Relaxed point defects in PoBa7S6 (R-3)

Each is one defect in a periodic cell, named by the atoms that it adds and removes. Nearby atoms may have rearranged, and its site needn't be the most stable one. Unless it was free, the lattice is the bulk crystal's, which may come from another functional.

One S vacancy (Ba35Po5S29, net moment 1 μB), relaxed in r2SCAN+rVV10:
69
Lattice="6.0785 10.5283 0 -12.157 0 0 12.157 7.0189 18.7956" pbc="T T T"
Po 0.008 0.007 0.011
S -4.348 1.553 0.011
S -8.65 3.013 0.033
S -0.812 4.541 0.029
S 2.558 7.541 0.008
Ba -7.761 5.689 1.677
Ba -7.026 0.907 1.776
Ba -3.338 3.994 1.782
Ba -0.062 7.093 1.793
Ba 0.94 2.589 1.954
Ba -4.27 8.408 1.983
Ba 3.326 10.044 1.965
S 5.24 8.039 3.741
S -1.728 1.968 3.75
Po -6.129 3.533 3.762
S -2.544 6.481 3.76
S 0.837 9.469 3.763
S -3.51 11.077 3.762
Ba -1.8 9.126 5.538
Ba -1.095 4.345 5.632
Ba 2.8 7.597 5.604
Ba 6.089 10.533 5.642
Ba -5.146 6.14 5.739
Ba 1.773 11.896 5.725
Ba 3.401 2.919 5.852
S -3.544 4.017 7.518
S 4.332 5.468 7.493
Po 0.02 6.986 7.471
S 7.816 8.566 7.518
S 3.509 10.001 7.51
S -0.83 11.534 7.518
S 6.895 13.015 7.51
Ba 5.139 7.895 9.319
Ba 8.818 10.999 9.329
Ba 4.27 12.651 9.326
Ba 12.153 14.034 9.43
Ba 1.792 4.883 9.505
Ba -2.737 6.532 9.498
Ba 0.945 9.62 9.502
S -0.834 4.536 11.263
S 6.915 5.99 11.278
S 2.566 7.534 11.264
S -1.729 8.974 11.263
Po 6.072 10.524 11.282
S 1.731 12.067 11.279
S 9.589 13.51 11.282
Ba 4.284 5.643 13.062
Ba 11.21 11.413 13.064
Ba 2.748 14.526 13.059
Ba 0.003 7.019 13.155
Ba 7.878 8.394 13.25
Ba 3.329 10.039 13.254
Ba 7.028 13.151 13.251
S 9.597 6.505 15.045
S 5.25 8.049 15.031
S 0.83 9.501 15.05
S 8.646 11.051 15.032
S 4.347 12.493 15.036
Po 12.164 14.041 15.035
S 7.814 15.591 15.046
Ba 2.744 7.518 16.807
Ba 10.362 9.157 16.817
Ba 5.136 14.945 16.792
Ba 6.083 10.526 16.894
Ba 13.956 11.907 17.001
Ba 9.416 13.55 16.985
Ba 13.114 16.675 16.991
S 6.935 13.024 18.791
S 10.418 16.008 18.789
